Relaxed crystal structures

RbAlO2 (I-42d), relaxed in r2SCAN:
{"group": "I-42d", "cell": {"a": 5.603, "c": 7.879}, "sites": [["Rb", "4b", 0, 0, 0.5], ["Al", "4a", 0, 0, 0], ["O", "8d", 0.0693, 0.25, 0.125]]}

NaAlSe2 (I4/mcm), relaxed in r2SCAN:
{"group": "I4/mcm", "cell": {"a": 7.639, "c": 6.337}, "sites": [["Na", "4a", 0, 0, 0.25], ["Al", "4b", 0, 0.5, 0.25], ["Se", "8h", 0.1682, 0.6682, 0]]}

NaAlO2 (Pna21), relaxed in r2SCANh:
{"group": "Pna2_1", "cell": {"a": 5.374, "b": 6.991, "c": 5.189}, "sites": [["Na", "4a", 0.4326, 0.1227, 0.5], ["Al", "4a", 0.0622, 0.1258, 0.0172], ["O", "4a", 0.0332, 0.0784, 0.3485], ["O", "4a", 0.3772, 0.1729, 0.9453]]}
